Relaxed structures: P-3m1 Nd2O3(01-11) on P3221 SiO2(10-10)

3 cells of Nd2O3(01-11) on 3 of SiO2(10-10), with [1-213] along [1-21-3]; the film is strained by +3.5% and −3.6% in the plane and +0.6% along its normal. The learned potential PET-MAD placed the film on the substrate, for up to three pairs of terminations. DFT then relaxed up to 6 Å on each side of the interface, with the rest of the substrate held and the rest of the film rigid, and the same atoms of each slab alone.

The interface (42 Nd, 153 O and 45 Si atoms), relaxed in r2SCAN+rVV10:
240
Lattice="4.874 5.3827 0 -9.748 5.3827 0 0 0 56" pbc="T T F"
O -5.275 4.505 6.886
O -0.401 4.505 6.886
O -5.275 9.888 6.886
Si -4.905 3.753 8.138
Si -0.031 3.753 8.138
Si -4.905 9.136 8.138
O -0.739 2.419 8.68
O -5.613 7.802 8.68
O -0.739 7.802 8.68
O -3.799 4.196 9.234
O 1.075 4.196 9.234
O -3.799 9.578 9.234
O -7.62 6.56 9.824
O -2.746 6.56 9.824
O 2.128 6.56 9.824
Si -1.279 1.794 10.069
Si -6.153 7.177 10.069
Si -1.279 7.177 10.069
Si -8.588 5.38 10.345
Si -3.714 5.38 10.345
Si 1.16 5.38 10.345
O -0.319 0.599 10.576
O -5.193 5.982 10.576
O -0.319 5.982 10.576
O -1.312 2.972 11.172
O -6.186 8.355 11.172
O -1.312 8.355 11.172
O -8.052 4.76 11.729
O -3.178 4.76 11.729
O 1.696 4.76 11.729
Si -2.255 3.579 12.332
Si 2.619 3.579 12.332
Si -2.255 8.961 12.332
O -3.198 2.396 12.896
O 1.676 2.396 12.896
O -3.198 7.778 12.896
O -6.204 4.193 13.497
O -1.33 4.193 13.497
O 3.544 4.193 13.497
O -0.345 1.19 14.065
O -5.219 6.573 14.065
O -0.345 6.573 14.065
Si 1.132 1.794 14.291
Si -3.742 7.177 14.291
Si 1.132 7.177 14.291
Si -6.179 5.383 14.591
Si -1.305 5.383 14.591
Si 3.569 5.383 14.591
O -7.656 5.987 14.817
O -2.782 5.987 14.817
O 2.092 5.987 14.817
O -3.767 2.984 15.385
O 1.107 2.984 15.385
O -3.767 8.367 15.385
O -5.636 4.779 15.983
O -0.762 4.779 15.983
O 4.112 4.779 15.983
Si -4.701 3.589 16.552
Si 0.173 3.589 16.552
Si -4.701 8.971 16.552
O -0.762 2.398 17.12
O -5.636 7.781 17.12
O -0.762 7.781 17.12
O -3.767 4.193 17.718
O 1.107 4.193 17.718
O -3.767 9.575 17.718
O -7.656 6.573 18.286
O -2.782 6.573 18.286
O 2.092 6.573 18.286
Si -1.305 1.794 18.512
Si -6.179 7.177 18.512
Si -1.305 7.177 18.512
Si -8.616 5.383 18.812
Si -3.742 5.383 18.812
Si 1.132 5.383 18.812
O -0.345 0.604 19.038
O -5.219 5.987 19.038
O -0.345 5.987 19.038
O -1.33 2.984 19.606
O -6.204 8.367 19.606
O -1.33 8.367 19.606
O -8.073 4.779 20.204
O -3.199 4.779 20.204
O 1.675 4.779 20.204
Si -2.264 3.589 20.773
Si 2.61 3.589 20.773
Si -2.264 8.971 20.773
O -3.199 2.398 21.341
O 1.675 2.398 21.341
O -3.199 7.781 21.341
O -6.204 4.193 21.939
O -1.33 4.193 21.939
O 3.544 4.193 21.939
O -0.345 1.19 22.507
O -5.219 6.573 22.507
O -0.345 6.573 22.507
Si 1.132 1.794 22.733
Si -3.742 7.177 22.733
Si 1.132 7.177 22.733
Si -6.17 5.371 23.044
Si -1.317 5.392 23.021
Si 3.583 5.382 23.032
O -7.643 5.996 23.262
O -2.8 5.975 23.251
O 2.105 5.987 23.251
O -3.663 8.428 23.762
O -3.848 2.892 23.905
O 1.041 2.958 23.861
O -5.64 4.723 24.43
O -0.799 4.801 24.416
O 4.199 4.828 24.419
Si -4.567 9.035 24.949
Si 0.228 3.72 25.027
Si -4.818 3.472 25.054
O -5.462 7.791 25.427
O -0.957 7.77 25.712
O -0.701 2.713 25.898
O 1.273 4.549 25.936
O -3.612 9.634 26.12
O -3.829 3.929 26.252
O -7.68 6.805 26.314
O -2.789 6.236 26.781
Si -6.152 7.202 26.756
Si -8.454 5.578 27.04
O -5.432 5.764 27.122
O 2.158 6.791 27.141
Si -1.442 7.086 27.109
Si -1.175 1.927 27.211
Si -3.919 5.196 27.234
Si 1.242 5.426 27.292
O -0.267 0.576 27.37
O -0.277 6.019 27.607
O -5.944 8.15 27.995
O -1.836 8.042 28.331
O -7.833 5.524 28.525
O -0.954 2.725 28.608
O 1.635 4.561 28.558
O -3.812 4.782 28.806
Nd -6.136 4.542 29.692
Nd 0.312 1.09 29.981
Nd -2.89 2.858 29.959
Nd -6.26 8.807 30.059
Nd -3.038 6.923 30.265
Nd 0.313 5.11 30.375
O 2.913 5.931 30.486
O -0.22 7.484 30.459
O -3.906 9.232 30.487
O -5.298 6.63 30.677
O 1.317 2.993 30.902
O -1.923 4.841 30.855
O -6.274 4.369 31.987
O 0.276 0.808 32.221
O -2.961 2.663 32.215
O -2.851 7.052 32.775
Nd -0.306 7.903 32.819
Nd -3.591 9.614 32.822
O 0.452 5.271 32.907
Nd 2.959 6.1 32.877
Nd -5.321 6.28 33.075
O -6.071 8.812 33.09
Nd -2.016 4.514 33.233
Nd 1.278 2.679 33.257
O -0.905 2.638 34.013
O -4.208 4.443 33.968
O -7.398 6.142 33.981
O 2.755 5.621 35.094
O -0.494 7.415 35.094
O -3.743 9.209 35.094
Nd 0.54 5.509 35.784
Nd -2.71 7.303 35.784
Nd -5.959 9.097 35.784
O 1.355 2.9 36.017
O -1.894 4.694 36.017
O -5.143 6.488 36.017
Nd -1.081 2.084 36.245
Nd -4.33 3.878 36.245
Nd -7.579 5.672 36.245
O -0.046 0.179 36.937
O -3.295 1.973 36.937
O -6.544 3.768 36.937
O 0.364 5.035 38.02
O -2.886 6.829 38.02
O -6.135 8.624 38.02
Nd 1.397 3.129 38.709
Nd -1.852 4.923 38.709
Nd -5.101 6.717 38.709
O -1.037 2.314 38.942
O -4.286 4.108 38.942
O -7.535 5.903 38.942
Nd 1.402 6.881 39.17
Nd -1.848 8.675 39.17
Nd -5.097 10.469 39.17
O 2.437 4.976 39.862
O -0.813 6.771 39.862
O -4.062 8.565 39.862
O 1.221 2.655 40.945
O -2.028 4.45 40.945
O -5.277 6.244 40.945
Nd -0.995 2.543 41.635
Nd -4.244 4.337 41.635
Nd -7.493 6.132 41.635
O 4.695 5.317 41.868
O 1.446 7.111 41.868
O -1.804 8.906 41.868
Nd 2.259 4.501 42.095
Nd -0.99 6.295 42.095
Nd -4.24 8.089 42.095
O 0.045 4.391 42.787
O -3.205 6.185 42.787
O -6.454 7.979 42.787
O -1.122 2.081 43.949
O -4.372 3.875 43.949
O -7.621 5.67 43.949
Nd -0.07 0.144 44.679
Nd -3.319 1.939 44.679
Nd -6.568 3.733 44.679
O 2.352 4.724 45
O -0.897 6.518 45
O -4.146 8.312 45
Nd -0.111 3.974 45.155
Nd -3.36 5.768 45.155
Nd -6.61 7.562 45.155
O 0.924 2.009 45.896
O -2.325 3.803 45.896
O -5.574 5.597 45.896
O 1.427 6.894 46.948
O -1.822 8.689 46.948
O -5.071 10.483 46.948
Nd 2.486 4.975 47.7
Nd -0.763 6.77 47.7
Nd -4.013 8.564 47.7
O 0.043 4.32 47.785
O -3.206 6.115 47.785
O -6.456 7.909 47.785
Nd 0.803 1.556 48.181
Nd -2.446 3.35 48.181
Nd -5.696 5.145 48.181
O -1.4 1.411 48.86
O -4.649 3.205 48.86
O -7.899 5 48.86

The strained slab of P-3m1 Nd2O3(01-11) alone (42 Nd and 63 O atoms), relaxed in r2SCAN+rVV10:
105
Lattice="4.874 5.3827 0 -9.748 5.3827 0 0 0 33.6" pbc="T T F"
O -0.749 3.171 7.061
O -3.998 4.966 7.061
O -7.247 6.76 7.061
Nd 0.326 1.293 7.755
Nd -2.923 3.087 7.755
Nd -6.173 4.882 7.755
O 2.711 5.608 8.139
O -0.538 7.402 8.139
O -3.788 9.197 8.139
Nd 0.25 4.985 8.249
Nd -2.999 6.779 8.249
Nd -6.249 8.574 8.249
O 1.312 3.075 8.943
O -1.937 4.87 8.943
O -5.187 6.664 8.943
O 0.189 0.774 9.979
O -3.06 2.568 9.979
O -6.309 4.362 9.979
Nd 2.863 6.012 10.661
Nd -0.386 7.807 10.661
Nd -3.636 9.601 10.661
O 0.381 5.226 10.845
O -2.868 7.02 10.845
O -6.117 8.814 10.845
Nd 1.178 2.623 11.17
Nd -2.071 4.417 11.17
Nd -5.32 6.211 11.17
O -0.999 2.517 11.864
O -4.249 4.311 11.864
O -7.498 6.105 11.864
O 2.695 5.574 12.954
O -0.554 7.368 12.954
O -3.804 9.162 12.954
Nd 0.479 5.462 13.644
Nd -2.77 7.256 13.644
Nd -6.019 9.05 13.644
O 1.295 2.853 13.877
O -1.955 4.647 13.877
O -5.204 6.441 13.877
Nd -1.141 2.037 14.105
Nd -4.391 3.831 14.105
Nd -7.64 5.625 14.105
O -0.106 0.132 14.797
O -3.356 1.927 14.797
O -6.605 3.721 14.797
O 0.303 4.988 15.88
O -2.946 6.783 15.88
O -6.196 8.577 15.88
Nd 1.337 3.082 16.569
Nd -1.913 4.876 16.569
Nd -5.162 6.67 16.569
O -1.097 2.267 16.802
O -4.346 4.061 16.802
O -7.596 5.856 16.802
Nd 1.341 6.834 17.03
Nd -1.908 8.628 17.03
Nd -5.158 10.422 17.03
O 2.376 4.93 17.722
O -0.873 6.724 17.722
O -4.123 8.518 17.722
O 1.161 2.608 18.805
O -2.089 4.403 18.805
O -5.338 6.197 18.805
Nd -1.055 2.496 19.494
Nd -4.304 4.29 19.494
Nd -7.554 6.085 19.494
O 4.634 5.27 19.727
O 1.385 7.064 19.727
O -1.864 8.859 19.727
Nd 2.199 4.454 19.955
Nd -1.051 6.248 19.955
Nd -4.3 8.043 19.955
O -0.016 4.344 20.647
O -3.265 6.138 20.647
O -6.514 7.933 20.647
O -1.183 2.034 21.809
O -4.432 3.828 21.809
O -7.682 5.623 21.809
Nd -0.13 0.097 22.539
Nd -3.379 1.892 22.539
Nd -6.629 3.686 22.539
O 2.292 4.677 22.86
O -0.958 6.471 22.86
O -4.207 8.265 22.86
Nd -0.172 3.927 23.015
Nd -3.421 5.721 23.015
Nd -6.67 7.516 23.015
O 0.864 1.962 23.756
O -2.386 3.756 23.756
O -5.635 5.55 23.756
O 1.367 6.848 24.808
O -1.883 8.642 24.808
O -5.132 10.436 24.808
O -0.018 4.274 25.645
Nd 2.426 4.928 25.56
O -3.267 6.068 25.645
Nd -0.824 6.723 25.56
O -6.516 7.862 25.645
Nd -4.073 8.517 25.56
Nd 0.743 1.509 26.041
Nd -2.507 3.303 26.041
Nd -5.756 5.098 26.041
O -1.461 1.364 26.72
O -4.71 3.158 26.72
O -7.959 4.953 26.72
